Relaxed structures: C2221 Y3TaO7(100) on I-42d CuGaS2(110)

1 cell of Y3TaO7(100) on 2 of CuGaS2(110), with [001] along [1-10]; the film is strained by +1.1% and +0.0% in the plane and −0.5% along its normal. The learned potential PET-MAD placed the film on the substrate, for up to three pairs of terminations. DFT then relaxed up to 6 Å on each side of the interface, with the rest of the substrate held and the rest of the film rigid, and the same atoms of each slab alone.

The interface (24 Cu, 24 Ga, 70 O, 48 S, 10 Ta and 30 Y atoms), relaxed in r2SCAN+rVV10:
206
Lattice="4.3727 6.0972 0 -8.5019 6.0972 0 0 0 56" pbc="T T F"
S -3.189 2.337 7.279
S -5.254 8.434 7.279
S -7.486 5.406 7.604
S -1.048 5.406 7.604
Cu -1.369 3.237 8.133
Ga -5.573 6.471 8.124
Ga 0.864 6.471 8.124
Cu -3.434 9.334 8.133
Cu -6.149 8.968 9.301
Cu 0.289 8.968 9.301
S 0.088 2.283 9.512
S -4.242 5.25 9.479
S 2.195 5.25 9.479
Ga -2.126 6.092 9.476
Ga 4.312 6.092 9.476
S -1.976 8.38 9.512
S -3.174 2.287 11.345
Cu -5.294 6.093 11.341
Cu 1.143 6.093 11.341
S -5.239 8.384 11.345
Ga -1.013 3.061 11.355
S -7.455 5.346 11.363
S -1.018 5.346 11.363
Ga -3.078 9.158 11.355
Cu 0 0 13.231
S 0.029 2.285 13.233
Ga -4.251 3.049 13.231
Ga 2.186 3.049 13.231
S -4.22 5.337 13.23
S 2.218 5.337 13.23
Cu -2.065 6.097 13.231
S -2.035 8.382 13.233
S -3.187 2.288 15.109
Cu -1.032 3.049 15.107
S -1.003 5.334 15.105
Ga -5.283 6.097 15.107
Ga 1.154 6.097 15.107
S -5.252 8.385 15.109
Cu -3.097 9.146 15.107
S -3.067 11.431 15.105
Ga 0 0 16.983
S 0.031 2.288 16.981
Cu -4.251 3.049 16.983
Cu 2.186 3.049 16.983
S -4.221 5.334 16.985
S 2.216 5.334 16.985
Ga -2.065 6.097 16.983
S -2.033 8.385 16.981
Ga -1.032 3.049 18.859
S -7.438 5.337 18.861
S -1.001 5.337 18.861
Cu -5.283 6.097 18.859
Cu 1.154 6.097 18.859
S -5.254 8.382 18.857
S 1.183 8.382 18.857
Ga -3.097 9.146 18.859
Cu 0 0 20.735
S 0.029 2.285 20.736
Ga -4.251 3.049 20.735
Ga 2.186 3.049 20.735
S -4.22 5.337 20.733
S 2.218 5.337 20.733
Cu -2.065 6.097 20.735
S -2.035 8.382 20.736
S -3.187 2.288 22.612
Cu -1.032 3.049 22.61
S -1.003 5.334 22.609
Ga -5.283 6.097 22.61
Ga 1.154 6.097 22.61
S -5.252 8.385 22.612
Cu -3.097 9.146 22.61
S -3.067 11.431 22.609
S -2.05 8.36 24.44
Ga -0.005 0.026 24.465
S 0.037 2.299 24.47
Cu 2.187 3.05 24.486
S -4.203 5.34 24.48
S 2.229 5.33 24.494
Ga -2.016 6.063 24.542
Cu 0.097 9.148 24.483
S 1.233 8.273 26.261
Ga -3.228 9.098 26.25
S -3.051 11.401 26.34
Ga -1.015 3.038 26.375
S -0.908 5.314 26.428
Cu -5.264 6.079 26.403
S -5.367 8.385 26.423
Cu 1.318 5.971 26.51
Ga -4.497 3.367 27.554
Cu 4.008 6.162 27.79
S -1.984 8.295 27.996
Ga 1.964 3.257 28.248
S -4.034 5.369 28.17
S -0.108 2.277 28.289
Cu -1.783 5.964 28.45
S 2.107 5.447 28.572
O -5.882 8.57 29.782
Y -5.981 6.305 30.015
Y -3.607 8.954 30.257
O -1.531 5.953 30.378
O -1.611 10.219 30.524
O -4.126 6.884 30.771
Ta -2.614 6.177 31.818
O -4.463 10.045 31.781
O -0.535 2.374 31.907
Y 1.536 3.119 31.928
O -3.449 4.386 31.879
O -6.921 6.733 31.887
O -2.23 8.172 31.963
Ta -0.687 9.427 32.052
O 1.68 5.241 32.17
Y 3.665 6.215 32.245
O 0.434 8.097 32.782
O -1.569 5.576 33.347
Y -1.879 3.22 33.385
O -3.879 6.844 33.517
O -1.428 10.163 33.572
Y -3.678 9.145 33.677
Y 0.582 6.07 33.814
Y -6.042 6.4 33.92
O 2.713 7.185 34.135
O -5.884 8.763 34.069
O -3.898 11.397 34.154
O 0.141 3.72 34.311
Y -2.774 6.206 35.404
O -2.787 3.877 35.513
O -0.478 6.985 35.545
Ta 1.425 3.219 35.619
O 2.031 5.1 35.605
Ta 3.657 6.266 35.637
O -7.54 7.368 35.612
O -2.809 8.549 35.643
O -5.033 5.574 35.651
Y -0.609 9.314 35.771
O 2.736 7.261 37.011
O -3.954 11.358 37.014
O 0.293 3.803 37.131
O -5.884 8.72 37.135
Y 0.592 6.201 37.344
Y -6.18 6.319 37.346
Y -1.874 3.341 37.59
Y -3.714 9.18 37.595
O 0.329 8.406 37.808
O -1.546 10.214 37.812
O -1.539 5.73 37.94
O -4.05 6.787 37.939
Y 1.459 3.214 39.158
O -0.809 2.515 39.321
O -3.321 4.329 39.324
O 1.45 5.521 39.324
Ta -2.792 6.259 39.316
O -7.04 7.003 39.322
O -2.268 8.191 39.319
Ta -0.607 9.307 39.327
O -4.783 10.007 39.323
Y 3.642 6.266 39.476
O 0.297 8.309 40.719
O -1.515 10.31 40.716
O -1.633 5.671 40.841
O -3.958 6.852 40.836
Y -3.659 9.25 41.05
Y -1.929 3.271 41.052
Y 0.537 6.132 41.3
Y -6.125 6.389 41.295
O 2.705 7.165 41.517
O -3.922 11.455 41.514
O 0.201 3.738 41.644
O -5.79 8.779 41.645
Y -2.792 6.263 42.864
Ta 1.458 3.211 43.021
O -2.789 3.954 43.027
O 1.983 5.142 43.024
O -5.06 5.563 43.027
Ta 3.644 6.259 43.032
O -0.532 6.959 43.028
O -7.572 7.378 43.029
O -2.801 8.569 43.029
Y -0.555 9.311 43.198
O -1.626 1.245 44.328
O 0.266 3.813 44.506
O -5.844 8.699 44.493
O -3.995 11.416 44.578
Y -6.183 6.235 44.711
Y 0.637 6.261 44.876
Y -3.64 9.2 44.985
O 0.425 8.501 45.118
Y -1.812 3.306 45.234
O -3.931 6.747 45.174
O -1.579 10.176 45.203
O -1.395 5.691 45.786
Y 1.491 3.195 46.348
O 1.79 5.362 46.46
Ta -2.955 6.278 46.661
O -6.729 6.93 46.746
O -2.32 8.192 46.7
O -0.575 2.322 46.752
O -3.431 4.416 46.843
Y 3.749 6.192 46.815
Ta -0.469 9.082 46.784
O -4.77 9.602 46.897
O 0.191 7.708 47.659
O -3.911 6.883 48.329
O -1.381 10.079 48.272
Y -3.432 9.241 48.402
Y -6.064 6.04 48.502
O -3.719 11.455 48.729

The strained slab of C2221 Y3TaO7(100) alone (70 O, 10 Ta and 30 Y atoms), relaxed in r2SCAN+rVV10:
110
Lattice="4.3727 6.0972 0 -8.5019 6.0972 0 0 0 32" pbc="T T F"
O -5.773 8.494 6.602
Y -5.734 6.37 6.842
Y -3.595 8.976 6.926
O -3.661 6.76 7.017
O -1.549 10.164 6.975
O -0.891 6.082 8.088
O -3.471 4.468 8.43
O -4.372 10.111 8.431
Y 1.601 3.11 8.528
O -0.498 2.36 8.577
O -6.817 6.707 8.582
Ta -2.595 6.237 8.65
O -2.286 8.277 8.659
Ta -0.68 9.472 8.659
O 1.774 5.23 8.847
Y 3.698 6.231 8.988
O 0.447 8.216 9.462
Y -1.878 3.204 10.102
O -3.932 6.922 10.081
O -5.773 4.142 10.171
Y 0.363 6.08 10.237
O -1.835 5.492 10.334
Y -3.672 9.202 10.362
Y -6.063 6.439 10.646
O -5.877 8.787 10.732
O 2.707 7.183 10.812
O -3.856 11.424 10.841
O 0.138 3.748 10.967
Y -2.774 6.195 12.208
O -0.435 6.992 12.172
Ta 1.419 3.245 12.28
O -2.813 3.832 12.263
O 2.072 5.078 12.312
O -5.009 5.587 12.32
Ta 3.633 6.274 12.32
O -7.542 7.383 12.291
O -2.806 8.547 12.309
Y -0.609 9.316 12.441
O 2.736 7.262 13.681
O -3.954 11.359 13.684
O 0.293 3.804 13.801
O -5.884 8.721 13.806
Y 0.592 6.202 14.015
Y -6.18 6.32 14.017
Y -1.874 3.342 14.261
Y -3.713 9.181 14.266
O 0.33 8.407 14.479
O -1.546 10.215 14.482
O -1.539 5.731 14.61
O -4.049 6.788 14.61
Y 1.459 3.216 15.829
O -0.809 2.516 15.992
O -3.321 4.33 15.995
O 1.45 5.522 15.995
Ta -2.792 6.261 15.986
O -7.04 7.004 15.992
O -2.268 8.192 15.99
Ta -0.607 9.308 15.998
O -4.783 10.008 15.993
Y 3.643 6.267 16.146
O 0.297 8.31 17.39
O -1.515 10.311 17.386
O -1.633 5.673 17.511
O -3.958 6.853 17.507
Y -1.929 3.272 17.722
Y -3.659 9.251 17.72
Y 0.537 6.133 17.971
Y -6.125 6.391 17.966
O 2.705 7.166 18.187
O -3.921 11.456 18.184
O 0.202 3.739 18.315
O -5.79 8.78 18.316
Y -2.792 6.264 19.534
Ta 1.459 3.212 19.692
O -2.789 3.956 19.698
O 1.983 5.143 19.695
O -5.06 5.564 19.697
Ta 3.644 6.26 19.703
O -0.532 6.96 19.699
O -7.572 7.379 19.7
O -2.801 8.57 19.7
Y -0.555 9.312 19.869
O -1.625 1.246 20.998
O 0.267 3.814 21.176
O -5.843 8.7 21.164
O -3.995 11.418 21.249
Y -6.183 6.236 21.381
Y 0.637 6.262 21.547
Y -3.64 9.201 21.655
O -3.931 6.748 21.845
O 0.425 8.502 21.788
Y -1.812 3.307 21.905
O -1.579 10.177 21.874
O -1.395 5.692 22.456
Y 1.491 3.196 23.019
O 1.79 5.363 23.131
Ta -2.955 6.279 23.332
O -0.575 2.324 23.423
O -6.729 6.931 23.416
O -2.32 8.193 23.371
O -3.431 4.417 23.514
Y 3.749 6.194 23.486
Ta -0.469 9.083 23.454
O -4.77 9.603 23.567
O 0.191 7.709 24.33
O -1.381 10.08 24.943
O -3.911 6.884 25
Y -3.432 9.242 25.073
Y -6.064 6.042 25.173
O -3.719 11.456 25.399

The interface (24 Cu, 24 Ga, 70 O, 48 S, 10 Ta and 30 Y atoms), relaxed in r2SCAN+rVV10:
206
Lattice="4.3727 6.0972 0 -8.5019 6.0972 0 0 0 56" pbc="T T F"
S -3.189 2.337 7.567
S -5.254 8.434 7.567
S -7.486 5.406 7.892
S -1.048 5.406 7.892
Cu -1.369 3.237 8.421
Ga -5.573 6.471 8.412
Ga 0.864 6.471 8.412
Cu -3.434 9.334 8.421
Cu -6.149 8.968 9.589
Cu 0.289 8.968 9.589
S 0.088 2.283 9.8
S -4.242 5.25 9.767
S 2.195 5.25 9.767
Ga -2.126 6.092 9.764
Ga 4.312 6.092 9.764
S -1.976 8.38 9.8
S -3.174 2.287 11.633
Ga -1.013 3.061 11.643
Cu -5.294 6.093 11.629
Cu 1.143 6.093 11.629
S -5.239 8.384 11.633
Ga -3.078 9.158 11.643
S -7.455 5.346 11.651
S -1.018 5.346 11.651
Cu 0 0 13.519
S 0.029 2.285 13.521
Ga -4.251 3.049 13.519
Ga 2.186 3.049 13.519
S -4.22 5.337 13.518
S 2.218 5.337 13.518
Cu -2.065 6.097 13.519
S -2.035 8.382 13.521
S -3.187 2.288 15.397
Cu -1.032 3.049 15.395
S -1.003 5.334 15.393
Ga -5.283 6.097 15.395
Ga 1.154 6.097 15.395
S -5.252 8.385 15.397
Cu -3.097 9.146 15.395
S -3.067 11.431 15.393
Ga 0 0 17.271
S 0.031 2.288 17.269
Cu -4.251 3.049 17.271
Cu 2.186 3.049 17.271
S -4.221 5.334 17.273
S 2.216 5.334 17.273
Ga -2.065 6.097 17.271
S -2.033 8.385 17.269
Ga -1.032 3.049 19.147
S -7.438 5.337 19.149
S -1.001 5.337 19.149
Cu -5.283 6.097 19.147
Cu 1.154 6.097 19.147
S -5.254 8.382 19.145
S 1.183 8.382 19.145
Ga -3.097 9.146 19.147
Cu 0 0 21.023
S 0.029 2.285 21.024
Ga -4.251 3.049 21.023
Ga 2.186 3.049 21.023
S -4.22 5.337 21.021
S 2.218 5.337 21.021
Cu -2.065 6.097 21.023
S -2.035 8.382 21.024
S -3.187 2.288 22.9
Cu -1.032 3.049 22.898
S -1.003 5.334 22.897
Ga -5.283 6.097 22.898
Ga 1.154 6.097 22.898
S -5.252 8.385 22.9
Cu -3.097 9.146 22.898
S -3.067 11.431 22.897
S 2.244 5.301 24.735
Ga -2.076 6.113 24.741
S 0.047 2.292 24.762
S -4.225 5.344 24.792
Ga -8.476 6.101 24.805
S -2.065 8.393 24.763
Cu 0.087 9.146 24.766
Cu -6.266 9.093 24.866
S -1.016 5.358 26.623
Cu 1.129 6.063 26.577
S 1.194 8.363 26.622
Ga -3.269 9.105 26.585
Ga -0.993 3.044 26.654
S -7.37 5.297 26.672
S -5.348 8.277 26.802
Cu -5.136 5.954 26.877
Ga -4.522 3.601 27.812
Cu -2.485 6.214 28.067
S 2.397 5.321 28.26
Cu -8.333 6.231 28.49
S -1.976 8.425 28.453
S -0.183 2.362 28.594
Ga 1.886 3.198 28.721
S -4.304 5.427 28.978
Y 0.669 6.494 30.136
O -5.77 8.8 30.274
Y -3.786 9.839 30.284
O -7.862 5.879 30.417
O 0.759 4.569 30.8
O 2.448 7.032 30.966
O -2.609 8.977 31.756
Ta -0.41 0.404 31.945
O -2.508 4.164 31.925
O -0.38 7.253 31.9
O 0.331 2.174 32.03
Ta 1.744 3.468 32.017
O -5.052 10.631 32.012
O -4.662 5.705 32.19
Y -4.618 3.545 32.298
Y -2.57 6.354 32.289
O -5.749 8.587 33.405
Y -1.275 3.321 33.517
O 0.876 4.366 33.483
O -7.775 5.861 33.49
O 2.826 7.089 33.553
Y -3.707 9.642 33.687
Y -5.655 6.443 33.928
Y 0.648 6.582 33.909
O -3.463 2.902 34.222
O -1.554 5.536 34.165
O -3.362 7.451 34.162
O -1.535 10.026 34.244
Y -0.45 0.431 35.517
O -0.478 2.736 35.642
O -4.152 5.369 35.641
Ta -4.677 3.446 35.686
O 1.658 5.83 35.666
Ta -2.488 6.494 35.674
O -6.705 7.208 35.697
O -0.831 7.615 35.655
O -4.552 10.287 35.669
Y 1.751 3.442 35.809
O -1.594 5.495 37.049
O -3.406 7.495 37.052
O -3.523 2.856 37.169
O -1.476 10.133 37.174
Y -5.553 6.437 37.385
Y 0.55 6.555 37.383
Y -1.356 3.318 37.629
Y -3.646 9.673 37.633
O 0.813 4.35 37.847
O -5.814 8.64 37.85
O -7.683 5.97 37.977
O 2.681 7.026 37.978
Y -4.689 3.445 39.197
Ta -0.438 0.399 39.354
O 0.09 2.33 39.363
Ta 1.749 3.449 39.365
O -2.422 4.144 39.36
O -4.693 5.753 39.36
O -0.308 7.235 39.362
O -2.577 8.846 39.361
O -5.092 10.663 39.357
Y -2.5 6.49 39.514
O 0.845 4.447 40.757
O -5.845 8.544 40.754
O -7.774 5.904 40.874
O 2.775 7.085 40.879
Y -1.302 3.388 41.09
Y -3.701 9.604 41.088
Y -5.607 6.367 41.334
Y 0.605 6.625 41.338
O -1.563 5.591 41.555
O -3.438 7.399 41.552
O -3.432 2.921 41.682
O -1.57 10.074 41.683
Y -0.438 0.396 42.902
O -0.442 2.704 43.065
Ta -4.689 3.448 43.059
O -4.161 5.378 43.068
O 1.674 5.798 43.066
Ta -2.502 6.497 43.07
O -6.673 7.193 43.065
O -0.841 7.614 43.063
O -4.559 10.284 43.067
Y 1.786 3.456 43.27
O -1.665 5.482 44.503
O -3.381 7.502 44.501
O -3.494 2.917 44.574
O -1.508 10.108 44.569
Y -5.679 6.462 44.814
Y 0.701 6.545 44.846
Y -1.298 3.279 45.023
Y -3.72 9.736 45.243
O 0.787 4.347 45.25
O 2.79 7.102 45.263
O -5.818 8.652 45.282
O -7.706 5.923 45.423
Y -2.44 6.617 46.403
Y -0.406 9.43 46.42
O -0.396 7.26 46.559
O 0.066 2.36 46.71
O 3.223 4.705 46.715
O -4.676 5.754 46.829
O -2.528 8.809 46.848
Ta -0.528 0.419 46.875
Ta 1.708 3.543 46.874
O -2.413 4.143 47.043
O -5.899 8.443 48.083
O 0.675 4.381 48.201
O -7.69 6.068 48.21
O 2.684 7.264 48.179
Y -1.124 3.21 48.362
Y -5.751 6.484 48.477

The strained slab of C2221 Y3TaO7(100) alone (70 O, 10 Ta and 30 Y atoms), relaxed in r2SCAN+rVV10:
110
Lattice="4.3727 6.0972 0 -8.5019 6.0972 0 0 0 32" pbc="T T F"
O 1.718 3.994 6.936
Y -4.253 9.831 7.056
O -3.789 11.9 7.095
Y 0.205 5.531 7.534
O 2.07 6.741 7.778
O -5.332 8.065 8.005
O -1.755 4.754 8.14
O -2.711 9.062 8.352
O 0.104 2.204 8.592
Ta 1.803 3.09 8.641
Ta 3.721 6.471 8.57
O -0.527 7.299 8.712
O -5.16 10.596 8.875
O -4.567 5.469 9.01
Y -2.702 6.569 8.953
Y -0.65 9.525 9.029
O 0.689 4.642 9.493
Y -1.303 3.46 10.097
O -7.843 5.93 10.133
O 2.778 7.231 10.292
O -6.069 8.784 10.475
Y -3.846 9.717 10.453
Y -5.735 6.502 10.559
Y 0.656 6.686 10.573
O -3.543 3.022 10.793
O -1.687 5.559 10.839
O -3.487 7.528 10.88
O -1.671 9.997 10.988
Y -0.459 0.492 12.147
O -0.481 2.858 12.239
O -4.192 5.389 12.323
O 1.556 5.757 12.287
O -0.843 7.633 12.312
Ta -4.701 3.486 12.369
Ta -2.512 6.511 12.353
O -6.757 7.121 12.395
O -4.573 10.379 12.403
Y 1.726 3.451 12.496
O -1.619 5.504 13.736
O -3.431 7.504 13.74
O -3.548 2.865 13.857
O -1.501 10.142 13.861
Y -5.577 6.446 14.072
Y 0.525 6.564 14.07
Y -1.381 3.327 14.316
Y -3.671 9.682 14.321
O 0.788 4.359 14.534
O -5.839 8.649 14.537
O -7.708 5.979 14.665
O 2.656 7.035 14.665
Y -4.714 3.453 15.884
Ta -0.463 0.408 16.042
O -2.447 4.153 16.047
O -4.718 5.762 16.048
O -0.332 7.244 16.05
O -2.601 8.855 16.049
O -5.117 10.672 16.045
O 0.065 2.339 16.05
Ta 1.724 3.458 16.053
Y -2.525 6.499 16.202
O 0.82 4.456 17.445
O -5.87 8.553 17.442
O -7.799 5.913 17.562
O 2.75 7.094 17.566
Y -1.327 3.397 17.777
Y -3.726 9.613 17.775
Y -5.632 6.376 18.021
Y 0.58 6.633 18.026
O -1.588 5.6 18.242
O -3.463 7.407 18.239
O -3.457 2.93 18.37
O -1.595 10.083 18.371
Y -0.463 0.405 19.589
Ta -4.714 3.457 19.747
O -0.467 2.713 19.753
O -4.186 5.387 19.755
O 1.65 5.806 19.754
Ta -2.527 6.506 19.758
O -6.697 7.202 19.752
O -0.866 7.623 19.75
O -4.583 10.293 19.755
Y 1.761 3.465 19.957
O -1.69 5.491 21.191
O -3.406 7.511 21.188
O -3.518 2.926 21.261
O -1.533 10.117 21.257
Y -5.704 6.471 21.502
Y 0.676 6.554 21.533
Y -1.323 3.288 21.71
O 0.763 4.356 21.938
Y -3.745 9.745 21.931
O 2.765 7.111 21.951
O -5.843 8.661 21.97
O -7.73 5.932 22.111
Y -2.465 6.626 23.091
Y -0.431 9.438 23.108
O -0.421 7.269 23.247
O 0.041 2.369 23.397
O 3.198 4.715 23.402
O -4.701 5.763 23.517
O -2.552 8.818 23.536
Ta -0.552 0.428 23.563
Ta 1.683 3.552 23.562
O -2.438 4.152 23.73
O -5.924 8.452 24.771
O 0.65 4.391 24.889
O -7.715 6.077 24.898
O 2.659 7.274 24.866
Y -1.149 3.219 25.05
Y -5.776 6.494 25.164
